Relaxed structures from a DFT study of Y on Rh's site at the 1/2⟨110⟩ 60° dislocation in Rh (Fm-3m)

They can include metastable forms and reference structures, such as a clean host or a free molecule. Learned potentials proposed many of the starting structures, and made any amorphous part.

The defect in the dipole's cell (Rh629Y), relaxed in PBEsol with the first 429 atoms held:
630
Lattice="40.6923 0 -0.6684 1.2043 26.2167 0.6924 0 0 8.0214" pbc="T T T"
Rh 19.523 1.009 -0.283
Rh 21.156 3.115 -0.21
Rh 19.806 7.525 -0.113
Rh 23.121 18.385 0.141
Rh 27.5 18.365 0.097
Rh 2.021 7.829 0.24
Rh 25.531 20.588 0.215
Rh 30.449 20.615 0.274
Rh 27.092 22.721 0.34
Rh 22.22 22.829 0.285
Rh 23.88 24.935 0.37
Rh 31.973 22.773 0.484
Rh 35.343 20.712 0.672
Rh 36.815 22.917 0.705
Rh 2.701 1.299 0.774
Rh 40.088 20.876 0.786
Rh 41.566 23.092 0.764
Rh 7.524 1.367 0.937
Rh 4.237 3.482 0.891
Rh 40.325 14.306 0.942
Rh 38.699 18.637 0.91
Rh 17.13 1.117 1.041
Rh 12.33 1.321 1.006
Rh 9.119 3.534 1.036
Rh 37.264 16.377 1.008
Rh 21.91 0.917 1.071
Rh 18.78 3.206 1.115
Rh 13.991 3.427 1.091
Rh 5.761 5.64 1.101
Rh 34.191 18.426 1.138
Rh 20.435 5.313 1.179
Rh 15.682 5.508 1.171
Rh 10.679 5.668 1.161
Rh 17.535 7.624 1.223
Rh 13.092 7.872 1.235
Rh 8.712 7.89 1.279
Rh 19.139 9.757 1.275
Rh 14.644 9.988 1.295
Rh 10.167 10.113 1.344
Rh 20.701 11.896 1.32
Rh 16.198 12.118 1.341
Rh 4.257 7.856 1.431
Rh 5.706 10.07 1.444
Rh 7.198 12.293 1.428
Rh 11.697 12.292 1.371
Rh 22.263 14.033 1.359
Rh 17.765 14.255 1.383
Rh 13.247 14.443 1.402
Rh 8.709 14.504 1.432
Rh 23.808 16.174 1.398
Rh 19.325 16.389 1.43
Rh 14.805 16.59 1.442
Rh 29.72 18.397 1.384
Rh 2.382 25.305 1.436
Rh 2.685 12.212 1.54
Rh 4.172 14.444 1.496
Rh 1.112 16.556 1.548
Rh 5.676 16.668 1.478
Rh 10.244 16.691 1.451
Rh 25.307 18.332 1.461
Rh 20.916 18.511 1.486
Rh 16.405 18.732 1.489
Rh 2.59 18.792 1.498
Rh 7.199 18.879 1.478
Rh 11.812 18.861 1.483
Rh 22.987 20.644 1.546
Rh 18.137 20.854 1.539
Rh 4.077 21.012 1.474
Rh 13.427 21.012 1.526
Rh 8.749 21.069 1.501
Rh 5.6 23.218 1.488
Rh 7.151 25.407 1.544
Rh 1.209 9.975 1.613
Rh 28.017 20.592 1.568
Rh 24.642 22.739 1.644
Rh 19.818 22.943 1.608
Rh 15.054 23.141 1.586
Rh 10.326 23.24 1.551
Rh 11.919 25.398 1.622
Rh 32.883 20.661 1.745
Rh 29.538 22.744 1.726
Rh 26.279 24.889 1.735
Rh 21.478 25.03 1.687
Rh 16.687 25.248 1.658
Rh 34.413 22.821 1.972
Rh 0.304 1.219 2.051
Rh 1.797 3.434 2.077
Rh 37.731 20.793 2.1
Rh 39.194 23.009 2.075
Rh 40.692 25.222 2.07
Rh 5.11 1.342 2.204
Rh 40.986 18.722 2.196
Rh 9.931 1.367 2.315
Rh 6.673 3.512 2.323
Rh 3.327 5.594 2.303
Rh 41.111 12.137 2.288
Rh 39.531 16.474 2.272
Rh 36.434 18.532 2.334
Rh 19.523 1.009 2.391
Rh 14.732 1.227 2.363
Rh 16.392 3.313 2.441
Rh 11.568 3.517 2.406
Rh 21.156 3.115 2.464
Rh 18.073 5.403 2.511
Rh 13.223 5.612 2.504
Rh 8.193 5.663 2.482
Rh 19.806 7.525 2.561
Rh 15.296 7.746 2.563
Rh 10.905 7.923 2.589
Rh 16.886 9.868 2.619
Rh 31.955 18.4 2.62
Rh 6.492 7.859 2.666
Rh 7.936 10.096 2.723
Rh 12.404 10.082 2.652
Rh 18.446 12.002 2.666
Rh 13.949 12.223 2.691
Rh 9.446 12.31 2.731
Rh 20.013 14.139 2.709
Rh 15.511 14.36 2.73
Rh 4.946 12.263 2.812
Rh 6.442 14.485 2.795
Rh 10.978 14.492 2.751
Rh 21.568 16.268 2.755
Rh 17.072 16.499 2.775
Rh 3.393 16.621 2.843
Rh 7.96 16.694 2.798
Rh 12.528 16.655 2.783
Rh 23.121 18.385 2.815
Rh 27.5 18.365 2.771
Rh 18.676 18.633 2.826
Rh 4.893 18.845 2.82
Rh 14.114 18.809 2.823
Rh 9.506 18.885 2.816
Rh 1.739 20.95 2.801
Rh 6.413 21.054 2.822
Rh 3.238 23.165 2.794
Rh 4.764 25.371 2.82
Rh 2.021 7.829 2.913
Rh 3.464 10.04 2.855
Rh 1.901 14.385 2.884
Rh 25.531 20.588 2.889
Rh 30.449 20.615 2.948
Rh 20.527 20.749 2.879
Rh 15.775 20.943 2.871
Rh 11.086 21.055 2.852
Rh 17.43 23.051 2.935
Rh 7.963 23.243 2.859
Rh 12.687 23.206 2.908
Rh 9.538 25.418 2.928
Rh 27.092 22.721 3.014
Rh 22.22 22.829 2.959
Rh 23.88 24.935 3.044
Rh 19.08 25.14 3.009
Rh 14.3 25.339 2.979
Rh 31.973 22.773 3.157
Rh 35.343 20.712 3.346
Rh 2.701 1.299 3.447
Rh 36.815 22.917 3.379
Rh 41.566 23.092 3.438
Rh 40.088 20.876 3.459
Rh 7.524 1.367 3.611
Rh 4.237 3.482 3.565
Rh 40.325 14.306 3.616
Rh 38.699 18.637 3.584
Rh 21.91 0.917 3.744
Rh 17.13 1.117 3.714
Rh 12.33 1.321 3.679
Rh 9.119 3.534 3.71
Rh 37.264 16.377 3.682
Rh 18.78 3.206 3.788
Rh 13.991 3.427 3.765
Rh 15.682 5.508 3.845
Rh 5.761 5.64 3.775
Rh 10.679 5.668 3.835
Rh 34.191 18.426 3.811
Rh 20.435 5.313 3.852
Rh 17.535 7.624 3.897
Rh 13.092 7.872 3.909
Rh 19.139 9.757 3.949
Rh 8.712 7.89 3.953
Rh 14.644 9.988 3.969
Rh 10.167 10.113 4.018
Rh 20.7 11.896 3.994
Rh 16.198 12.118 4.015
Rh 11.697 12.292 4.044
Rh 22.263 14.033 4.033
Rh 4.257 7.856 4.105
Rh 5.706 10.07 4.117
Rh 7.198 12.293 4.102
Rh 17.765 14.255 4.057
Rh 13.247 14.443 4.076
Rh 8.709 14.504 4.106
Rh 23.808 16.174 4.072
Rh 19.325 16.389 4.104
Rh 14.805 16.59 4.116
Rh 10.244 16.691 4.125
Rh 25.307 18.332 4.135
Rh 29.72 18.397 4.058
Rh 4.077 21.012 4.148
Rh 2.382 25.305 4.11
Rh 2.685 12.212 4.213
Rh 4.172 14.444 4.17
Rh 1.112 16.556 4.222
Rh 5.676 16.668 4.152
Rh 20.916 18.511 4.16
Rh 16.405 18.732 4.162
Rh 2.59 18.792 4.172
Rh 7.199 18.879 4.152
Rh 11.812 18.861 4.156
Rh 22.987 20.644 4.22
Rh 28.017 20.592 4.242
Rh 18.137 20.854 4.213
Rh 13.427 21.012 4.2
Rh 8.749 21.069 4.175
Rh 5.6 23.218 4.161
Rh 10.326 23.24 4.225
Rh 7.151 25.407 4.217
Rh 1.209 9.975 4.286
Rh 24.642 22.739 4.318
Rh 19.818 22.943 4.282
Rh 15.054 23.141 4.26
Rh 16.687 25.248 4.332
Rh 11.919 25.398 4.295
Rh 32.883 20.661 4.419
Rh 29.538 22.744 4.4
Rh 26.279 24.889 4.408
Rh 21.478 25.03 4.36
Rh 34.413 22.821 4.646
Rh 0.304 1.219 4.725
Rh 39.194 23.009 4.749
Rh 40.692 25.222 4.744
Rh 1.797 3.434 4.751
Rh 37.731 20.793 4.774
Rh 5.11 1.342 4.877
Rh 39.531 16.474 4.946
Rh 40.986 18.722 4.87
Rh 14.732 1.227 5.036
Rh 9.931 1.367 4.989
Rh 6.672 3.512 4.996
Rh 3.327 5.594 4.977
Rh 41.111 12.137 4.962
Rh 36.434 18.532 5.008
Rh 19.523 1.009 5.065
Rh 21.156 3.115 5.138
Rh 16.392 3.313 5.115
Rh 11.568 3.517 5.079
Rh 18.073 5.403 5.184
Rh 13.223 5.612 5.177
Rh 8.193 5.663 5.156
Rh 19.806 7.525 5.234
Rh 15.296 7.746 5.237
Rh 6.492 7.859 5.34
Rh 10.905 7.923 5.263
Rh 16.886 9.868 5.293
Rh 12.404 10.082 5.325
Rh 18.446 12.002 5.34
Rh 31.955 18.4 5.294
Rh 7.936 10.096 5.397
Rh 13.949 12.223 5.365
Rh 9.446 12.31 5.404
Rh 20.013 14.139 5.382
Rh 15.511 14.36 5.403
Rh 10.978 14.492 5.425
Rh 21.568 16.268 5.429
Rh 17.072 16.499 5.448
Rh 27.5 18.365 5.445
Rh 3.464 10.04 5.529
Rh 4.946 12.263 5.486
Rh 6.442 14.485 5.469
Rh 3.393 16.621 5.517
Rh 7.96 16.694 5.472
Rh 12.528 16.655 5.456
Rh 23.121 18.385 5.488
Rh 18.676 18.633 5.5
Rh 4.893 18.845 5.494
Rh 14.114 18.809 5.497
Rh 9.506 18.885 5.49
Rh 1.739 20.95 5.475
Rh 15.775 20.943 5.544
Rh 6.413 21.054 5.496
Rh 11.086 21.055 5.526
Rh 3.238 23.165 5.468
Rh 7.963 23.243 5.533
Rh 4.764 25.371 5.494
Rh 2.021 7.829 5.587
Rh 1.901 14.385 5.557
Rh 25.531 20.588 5.563
Rh 30.449 20.615 5.622
Rh 20.527 20.749 5.552
Rh 22.22 22.829 5.633
Rh 17.43 23.051 5.608
Rh 12.687 23.206 5.582
Rh 9.538 25.418 5.602
Rh 27.091 22.721 5.688
Rh 23.88 24.935 5.718
Rh 19.08 25.14 5.682
Rh 14.3 25.339 5.653
Rh 31.973 22.773 5.831
Rh 35.343 20.712 6.02
Rh 2.701 1.299 6.121
Rh 40.088 20.876 6.133
Rh 36.815 22.917 6.052
Rh 41.566 23.092 6.112
Rh 4.237 3.482 6.239
Rh 7.524 1.367 6.284
Rh 40.325 14.306 6.29
Rh 38.699 18.637 6.258
Rh 21.91 0.917 6.418
Rh 17.13 1.117 6.388
Rh 12.33 1.321 6.353
Rh 13.991 3.427 6.438
Rh 9.119 3.534 6.383
Rh 5.761 5.64 6.449
Rh 37.264 16.377 6.356
Rh 18.78 3.206 6.462
Rh 20.435 5.313 6.526
Rh 15.682 5.508 6.518
Rh 10.679 5.668 6.509
Rh 34.191 18.426 6.485
Rh 17.535 7.624 6.571
Rh 8.712 7.89 6.627
Rh 13.092 7.872 6.583
Rh 19.139 9.757 6.622
Rh 14.644 9.988 6.643
Rh 10.167 10.113 6.691
Rh 20.701 11.896 6.667
Rh 16.198 12.118 6.689
Rh 11.697 12.292 6.718
Rh 22.263 14.033 6.706
Rh 17.765 14.255 6.731
Rh 23.808 16.174 6.746
Rh 29.72 18.397 6.731
Rh 4.257 7.856 6.778
Rh 5.706 10.071 6.791
Rh 7.198 12.293 6.775
Rh 4.172 14.444 6.843
Rh 13.247 14.443 6.75
Rh 8.709 14.504 6.78
Rh 19.325 16.389 6.778
Rh 14.805 16.59 6.79
Rh 5.676 16.668 6.826
Rh 10.244 16.691 6.799
Rh 25.307 18.332 6.808
Rh 20.916 18.511 6.834
Rh 16.405 18.732 6.836
Rh 2.59 18.792 6.846
Rh 7.199 18.879 6.826
Rh 11.812 18.861 6.83
Rh 4.077 21.012 6.821
Rh 8.749 21.069 6.848
Rh 5.6 23.218 6.835
Rh 2.382 25.305 6.784
Rh 2.685 12.212 6.887
Rh 1.112 16.556 6.895
Rh 22.987 20.644 6.893
Rh 28.017 20.592 6.915
Rh 18.137 20.854 6.886
Rh 13.427 21.012 6.874
Rh 15.054 23.141 6.934
Rh 10.326 23.24 6.898
Rh 7.151 25.407 6.891
Rh 1.209 9.975 6.96
Rh 24.642 22.739 6.991
Rh 19.818 22.943 6.956
Rh 21.478 25.03 7.035
Rh 16.687 25.248 7.006
Rh 11.919 25.398 6.969
Rh 32.883 20.661 7.092
Rh 29.538 22.743 7.074
Rh 26.279 24.889 7.082
Rh 34.413 22.821 7.319
Rh 0.304 1.219 7.398
Rh 1.797 3.434 7.424
Rh 37.731 20.793 7.447
Rh 39.194 23.009 7.422
Rh 40.692 25.222 7.417
Rh 40.986 18.722 7.544
Rh 5.11 1.342 7.551
Rh 41.111 12.137 7.635
Rh 39.531 16.474 7.62
Rh 14.732 1.227 7.71
Rh 9.931 1.367 7.662
Rh 6.672 3.512 7.67
Rh 3.327 5.594 7.651
Rh 36.434 18.532 7.681
Rh 16.392 3.313 7.788
Rh 11.568 3.517 7.753
Rh 8.193 5.663 7.829
Rh 18.073 5.403 7.858
Rh 13.223 5.612 7.851
Rh 15.296 7.746 7.911
Rh 10.905 7.924 7.936
Rh 6.492 7.859 8.014
Rh 16.886 9.868 7.967
Rh 12.404 10.082 7.999
Rh 18.446 12.002 8.014
Rh 13.949 12.223 8.038
Rh 31.955 18.4 7.967
Rh 7.936 10.096 8.07
Rh 9.446 12.31 8.078
Rh 20.013 14.139 8.057
Rh 15.511 14.36 8.078
Rh 6.442 14.485 8.143
Rh 10.978 14.492 8.1
Rh 21.568 16.268 8.102
Rh 17.072 16.499 8.123
Rh 7.96 16.694 8.146
Rh 12.528 16.655 8.131
Rh 1.739 20.95 8.149
Rh 3.238 23.165 8.142
Rh 3.464 10.04 8.202
Rh 4.946 12.263 8.16
Rh 1.901 14.385 8.232
Rh 3.393 16.621 8.191
Rh 18.676 18.633 8.174
Rh 4.893 18.845 8.168
Rh 14.114 18.809 8.171
Rh 9.506 18.885 8.164
Rh 20.527 20.749 8.227
Rh 15.775 20.943 8.219
Rh 6.413 21.054 8.171
Rh 11.086 21.055 8.2
Rh 7.963 23.243 8.207
Rh 4.764 25.371 8.168
Rh 17.43 23.051 8.283
Rh 12.687 23.206 8.256
Rh 14.3 25.339 8.327
Rh 9.538 25.418 8.276
Rh 19.08 25.14 8.357
Rh 39.644 9.879 -0.301
Rh 29.057 0.839 -0.171
Rh 24.286 0.855 -0.247
Rh 25.874 3.011 -0.179
Rh 22.778 5.243 -0.151
Rh 33.684 7.467 -0.151
Rh 38.218 7.618 -0.2
Rh 35.11 9.706 -0.175
Rh 36.586 11.953 -0.237
Rh 33.527 14.053 -0.165
Rh 33.836 0.936 -0.057
Rh 30.608 3.021 -0.114
Rh 35.343 3.158 -0.055
Rh 27.446 5.179 -0.128
Rh 32.159 5.178 -0.126
Rh 36.822 5.377 -0.077
Rh 24.383 7.395 -0.104
Rh 28.944 7.372 -0.129
Rh 25.962 9.567 -0.074
Rh 21.403 9.667 -0.066
Rh 30.518 9.652 -0.127
Rh 27.499 11.755 -0.054
Rh 32.04 11.827 -0.122
Rh 38.603 1.122 0.007
Rh 40.092 3.336 0.003
Rh 22.962 11.814 -0.026
Rh 24.513 13.966 0.006
Rh 29.01 13.977 -0.048
Rh 26.044 16.144 0.033
Rh 28.683 24.885 0.438
Rh 33.51 24.951 0.602
Rh 0.871 5.543 0.703
Rh 38.304 25.128 0.701
Rh 40.475 7.723 1.049
Rh 38.848 12.045 1.03
Rh 26.668 0.833 1.121
Rh 23.519 3.048 1.141
Rh 37.38 9.783 1.108
Rh 35.794 14.12 1.095
Rh 31.447 0.877 1.229
Rh 28.213 2.976 1.187
Rh 29.747 5.135 1.227
Rh 25.116 5.199 1.197
Rh 34.464 5.309 1.247
Rh 22.091 7.448 1.227
Rh 26.685 7.369 1.235
Y 31.311 7.4 1.234
Rh 35.936 7.535 1.186
Rh 32.852 9.695 1.204
Rh 34.329 11.906 1.163
Rh 31.266 13.999 1.238
Rh 32.747 16.219 1.196
Rh 36.216 1.029 1.312
Rh 32.979 3.071 1.257
Rh 37.713 3.244 1.306
Rh 39.178 5.46 1.282
Rh 23.679 9.603 1.268
Rh 28.258 9.554 1.252
Rh 25.231 11.766 1.299
Rh 29.764 11.789 1.256
Rh 26.762 13.948 1.321
Rh 28.274 16.165 1.328
Rh 31.099 24.909 1.845
Rh 35.909 25.03 1.999
Rh 24.286 0.855 2.427
Rh 39.644 9.879 2.373
Rh 36.587 11.952 2.441
Rh 38.061 14.214 2.351
Rh 35.004 16.283 2.438
Rh 29.058 0.84 2.506
Rh 25.873 3.011 2.5
Rh 22.779 5.243 2.523
Rh 38.218 7.618 2.47
Rh 35.111 9.706 2.502
Rh 33.526 14.052 2.513
Rh 33.835 0.936 2.613
Rh 30.609 3.022 2.564
Rh 35.342 3.158 2.616
Rh 27.445 5.179 2.551
Rh 32.16 5.178 2.608
Rh 36.822 5.377 2.594
Rh 24.383 7.395 2.566
Rh 28.941 7.373 2.605
Rh 33.685 7.465 2.579
Rh 25.962 9.566 2.598
Rh 21.404 9.667 2.608
Rh 30.515 9.652 2.602
Rh 22.962 11.814 2.647
Rh 27.499 11.754 2.617
Rh 32.04 11.826 2.557
Rh 29.01 13.976 2.622
Rh 30.505 16.19 2.608
Rh 38.603 1.122 2.68
Rh 40.092 3.336 2.677
Rh 24.512 13.966 2.68
Rh 26.044 16.144 2.707
Rh 28.683 24.885 3.112
Rh 33.509 24.951 3.276
Rh 0.871 5.543 3.377
Rh 38.304 25.128 3.375
Rh 40.475 7.722 3.723
Rh 38.848 12.046 3.705
Rh 26.671 0.835 3.795
Rh 23.518 3.048 3.815
Rh 37.383 9.786 3.782
Rh 34.312 11.873 3.838
Rh 35.794 14.12 3.769
Rh 31.445 0.874 3.903
Rh 28.245 3.009 3.862
Rh 32.993 3.053 3.946
Rh 25.112 5.196 3.871
Rh 29.804 5.208 3.892
Rh 34.483 5.298 3.928
Rh 22.091 7.448 3.902
Rh 26.662 7.372 3.923
Rh 31.316 7.411 3.934
Rh 35.958 7.532 3.872
Rh 23.677 9.603 3.94
Rh 28.241 9.568 3.933
Rh 32.814 9.626 3.87
Rh 29.756 11.81 3.945
Rh 31.267 14.004 3.912
Rh 32.747 16.219 3.87
Rh 36.217 1.027 3.984
Rh 37.714 3.243 3.979
Rh 39.181 5.46 3.954
Rh 25.229 11.767 3.971
Rh 26.761 13.95 3.993
Rh 28.274 16.164 4.003
Rh 31.098 24.909 4.519
Rh 35.909 25.03 4.675
Rh 39.646 9.879 5.047
Rh 38.06 14.213 5.025
Rh 24.289 0.857 5.101
Rh 38.213 7.617 5.147
Rh 36.581 11.95 5.113
Rh 35.003 16.281 5.111
Rh 29.058 0.846 5.179
Rh 25.882 3.014 5.172
Rh 30.611 3.033 5.235
Rh 22.775 5.243 5.197
Rh 27.458 5.186 5.222
Rh 24.389 7.396 5.242
Rh 28.999 7.379 5.247
Rh 33.632 7.461 5.226
Rh 30.528 9.599 5.247
Rh 35.101 9.7 5.175
Rh 32.039 11.814 5.227
Rh 33.527 14.045 5.184
Rh 33.832 0.941 5.288
Rh 35.352 3.155 5.291
Rh 32.141 5.233 5.251
Rh 36.829 5.371 5.27
Rh 25.956 9.574 5.273
Rh 21.404 9.668 5.281
Rh 22.962 11.815 5.321
Rh 27.491 11.758 5.293
Rh 29.01 13.971 5.297
Rh 30.505 16.193 5.281
Rh 38.603 1.122 5.354
Rh 40.092 3.336 5.351
Rh 24.512 13.966 5.354
Rh 26.043 16.143 5.381
Rh 28.685 24.887 5.786
Rh 33.512 24.948 5.95
Rh 38.304 25.129 6.049
Rh 0.87 5.543 6.05
Rh 40.475 7.723 6.395
Rh 38.848 12.045 6.378
Rh 35.794 14.12 6.441
Rh 26.67 0.835 6.467
Rh 23.519 3.048 6.488
Rh 28.245 3.01 6.537
Rh 25.112 5.196 6.544
Rh 35.956 7.533 6.518
Rh 37.382 9.786 6.455
Rh 34.312 11.874 6.514
Rh 32.748 16.219 6.542
Rh 31.445 0.873 6.576
Rh 32.991 3.052 6.592
Rh 29.804 5.208 6.585
Rh 34.483 5.298 6.59
Rh 39.181 5.46 6.631
Rh 22.091 7.448 6.573
Rh 26.663 7.37 6.569
Rh 31.318 7.412 6.552
Rh 23.677 9.603 6.617
Rh 28.242 9.568 6.595
Rh 32.813 9.627 6.564
Rh 25.229 11.766 6.648
Rh 29.758 11.812 6.592
Rh 31.267 14.005 6.585
Rh 36.217 1.027 6.661
Rh 37.714 3.243 6.655
Rh 26.761 13.95 6.669
Rh 28.274 16.164 6.674
Rh 31.098 24.909 7.192
Rh 35.909 25.03 7.346
Rh 38.061 14.214 7.698
Rh 35.004 16.283 7.785
Rh 30.506 16.19 7.955

The defect in the perfect supercell (Rh242Y), relaxed in PBEsol with the first 39 atoms held:
243
Lattice="20.8401 0 1.3369 11.5778 19.6482 1.3369 0 0 8.0214" pbc="T T T"
Rh 6.947 6.549 1.337
Rh 8.49 8.733 1.337
Rh 7.719 4.366 2.674
Rh 9.262 6.549 2.674
Rh 6.175 8.733 2.674
Rh 10.806 8.733 2.674
Rh 24.699 8.733 2.674
Rh 16.981 10.916 2.674
Rh 21.612 10.916 2.674
Rh 18.525 13.099 2.674
Rh 20.068 15.282 2.674
Rh 6.947 6.549 4.011
Rh 8.49 8.733 4.011
Rh 19.296 10.916 4.011
Rh 20.84 13.099 4.011
Rh 7.719 4.366 5.348
Rh 9.262 6.549 5.348
Rh 6.175 8.733 5.348
Rh 10.806 8.733 5.348
Rh 24.699 8.733 5.348
Rh 16.981 10.916 5.348
Rh 21.612 10.916 5.348
Rh 18.525 13.099 5.348
Rh 20.068 15.282 5.348
Rh 6.947 6.549 6.685
Rh 8.49 8.733 6.685
Rh 19.296 10.916 6.685
Rh 20.84 13.099 6.685
Rh 7.719 4.366 8.021
Rh 9.262 6.549 8.021
Rh 6.175 8.733 8.021
Rh 10.806 8.733 8.021
Rh 24.699 8.733 8.021
Rh 16.981 10.916 8.021
Rh 21.612 10.916 8.021
Rh 18.525 13.099 8.021
Rh 20.068 15.282 8.021
Rh 19.296 10.916 9.358
Rh 20.84 13.099 9.358
Rh 0.069 0.001 0.028
Rh 6.949 0 1.337
Rh 11.565 -0.001 1.335
Rh 3.87 2.189 1.337
Rh 8.491 2.183 1.336
Rh 13.117 2.185 1.336
Rh 5.406 4.369 1.337
Rh 10.033 4.367 1.337
Rh 14.662 4.37 1.336
Rh 11.576 6.55 1.337
Rh 16.204 6.563 1.335
Rh 13.122 8.731 1.335
Rh 10.034 10.911 1.337
Rh 14.665 10.918 1.335
Rh 11.582 13.085 1.335
Rh 13.125 15.278 1.336
Rh 2.356 -0.001 1.35
Rh 16.139 -0.001 1.366
Rh 17.73 2.248 1.367
Rh 0.011 -0.002 2.674
Rh 4.639 0 2.675
Rh 9.258 -0.001 2.675
Rh 13.852 0.001 2.688
Rh 18.526 0.001 2.702
Rh 1.547 2.184 2.673
Rh 6.183 2.184 2.674
Rh 10.8 2.186 2.672
Rh 15.426 2.189 2.68
Rh 20.064 2.177 2.663
Rh 3.089 4.368 2.674
Rh 12.346 4.369 2.672
Rh 16.965 4.406 2.688
Rh 21.614 4.369 2.674
Rh 4.633 6.551 2.674
Rh 13.889 6.554 2.673
Rh 18.526 6.561 2.673
Rh 23.157 6.552 2.675
Rh 15.435 8.738 2.675
Rh 20.069 8.737 2.674
Rh 7.717 10.912 2.675
Rh 12.352 10.911 2.675
Rh 26.241 10.912 2.674
Rh 9.26 13.088 2.674
Rh 13.898 13.094 2.673
Rh 23.153 13.096 2.675
Rh 27.786 13.089 2.677
Rh 10.82 15.244 2.688
Rh 15.441 15.28 2.673
Rh 24.691 15.278 2.676
Rh 29.328 15.267 2.676
Rh 30.895 17.401 2.704
Rh 12.359 17.458 2.68
Rh 16.986 17.463 2.673
Rh 21.608 17.463 2.675
Rh 26.229 17.459 2.677
Rh 2.357 -0.001 3.997
Rh 6.951 0.001 4.01
Rh 11.57 0 4.01
Rh 16.198 0.003 4.011
Rh 3.87 2.189 4.01
Rh 8.492 2.184 4.011
Rh 13.111 2.193 4.01
Rh 17.746 2.194 4.011
Rh 5.407 4.368 4.01
Rh 10.033 4.368 4.011
Rh 14.653 4.374 4.011
Rh 19.296 4.37 4.011
Rh 11.576 6.552 4.011
Rh 16.206 6.558 4.011
Rh 20.841 6.552 4.01
Rh 13.121 8.733 4.011
Rh 17.751 8.74 4.011
Rh 22.384 8.735 4.01
Rh 10.035 10.909 4.011
Rh 14.666 10.916 4.011
Rh 23.927 10.916 4.011
Rh 11.581 13.091 4.011
Rh 16.211 13.097 4.011
Rh 25.469 13.096 4.012
Rh 13.134 15.274 4.011
Rh 17.754 15.28 4.011
Rh 22.38 15.28 4.011
Rh 27.013 15.279 4.011
Rh 14.676 17.456 4.011
Rh 19.295 17.464 4.011
Rh 23.917 17.46 4.012
Rh 28.564 17.473 4.002
Rh 0.07 0.001 5.319
Rh 4.644 0.001 5.349
Rh 9.26 0 5.347
Rh 13.853 0.001 5.334
Rh 18.524 -0.001 5.32
Rh 1.558 2.19 5.345
Rh 6.179 2.185 5.347
Rh 10.801 2.185 5.349
Rh 15.428 2.191 5.342
Rh 3.096 4.371 5.346
Rh 12.345 4.369 5.349
Rh 16.966 4.405 5.333
Rh 21.614 4.369 5.348
Rh 4.634 6.553 5.347
Rh 13.889 6.554 5.349
Rh 18.527 6.561 5.348
Rh 23.158 6.553 5.346
Rh 15.435 8.738 5.346
Rh 20.069 8.737 5.347
Rh 7.718 10.912 5.347
Rh 12.352 10.911 5.347
Rh 26.242 10.914 5.348
Rh 9.261 13.088 5.348
Rh 13.898 13.095 5.349
Rh 23.154 13.098 5.348
Rh 27.786 13.097 5.348
Rh 10.821 15.243 5.334
Rh 15.441 15.279 5.349
Rh 24.698 15.281 5.348
Rh 29.331 15.279 5.348
Rh 12.36 17.459 5.341
Rh 16.987 17.463 5.349
Rh 21.604 17.464 5.348
Rh 26.24 17.465 5.348
Rh 30.881 17.455 5.348
Rh 20.063 2.176 5.357
Rh 2.335 0.001 6.684
Rh 6.947 0 6.685
Rh 11.565 0 6.687
Rh 16.14 -0.001 6.656
Rh 3.866 2.186 6.684
Rh 8.49 2.182 6.684
Rh 13.117 2.185 6.685
Rh 17.732 2.249 6.655
Rh 5.407 4.369 6.684
Rh 10.032 4.367 6.685
Rh 14.662 4.371 6.686
Rh 19.299 4.382 6.682
Rh 11.576 6.55 6.685
Rh 16.205 6.563 6.686
Rh 20.841 6.559 6.682
Rh 13.122 8.731 6.686
Rh 17.753 8.737 6.684
Rh 22.386 8.737 6.685
Rh 10.034 10.911 6.685
Rh 14.665 10.918 6.686
Rh 23.928 10.916 6.685
Rh 11.582 13.086 6.687
Rh 16.211 13.098 6.685
Rh 25.47 13.097 6.684
Rh 13.125 15.278 6.686
Rh 17.754 15.281 6.685
Rh 22.381 15.28 6.684
Rh 27.013 15.28 6.685
Rh 14.67 17.463 6.686
Rh 19.296 17.465 6.685
Rh 23.917 17.46 6.685
Rh 28.563 17.472 6.696
Rh 4.644 0 8.02
Rh 9.261 0 8.021
Rh 13.874 -0.001 8.022
Y 18.524 0 8.021
Rh 1.558 2.191 8.023
Rh 6.179 2.185 8.021
Rh 10.804 2.186 8.021
Rh 15.444 2.178 8.021
Rh 20.112 2.245 8.021
Rh 3.096 4.371 8.023
Rh 12.347 4.368 8.021
Rh 16.976 4.385 8.021
Rh 21.637 4.402 8.021
Rh 4.634 6.553 8.022
Rh 13.891 6.551 8.021
Rh 18.524 6.557 8.021
Rh 23.158 6.553 8.021
Rh 15.436 8.738 8.021
Rh 20.069 8.737 8.021
Rh 7.718 10.912 8.022
Rh 12.351 10.911 8.022
Rh 26.243 10.914 8.021
Rh 9.262 13.092 8.022
Rh 13.896 13.098 8.022
Rh 23.153 13.096 8.021
Rh 27.786 13.09 8.02
Rh 10.811 15.264 8.022
Rh 15.44 15.28 8.022
Rh 24.691 15.278 8.02
Rh 29.329 15.267 8.019
Rh 30.897 17.401 7.992
Rh 12.343 17.47 8.022
Rh 16.983 17.463 8.022
Rh 21.608 17.463 8.022
Rh 26.229 17.458 8.02
Rh 19.298 4.382 9.36
Rh 20.841 6.559 9.36
Rh 17.752 8.738 9.358
Rh 22.384 8.734 9.358
Rh 23.927 10.915 9.358
Rh 16.211 13.098 9.358
Rh 25.469 13.096 9.359
Rh 26.99 15.247 9.359
Rh 17.756 15.281 9.358
Rh 22.38 15.28 9.359
Rh 28.515 17.404 9.359
Rh 14.669 17.463 9.358
Rh 19.297 17.466 9.359
Rh 23.921 17.462 9.359
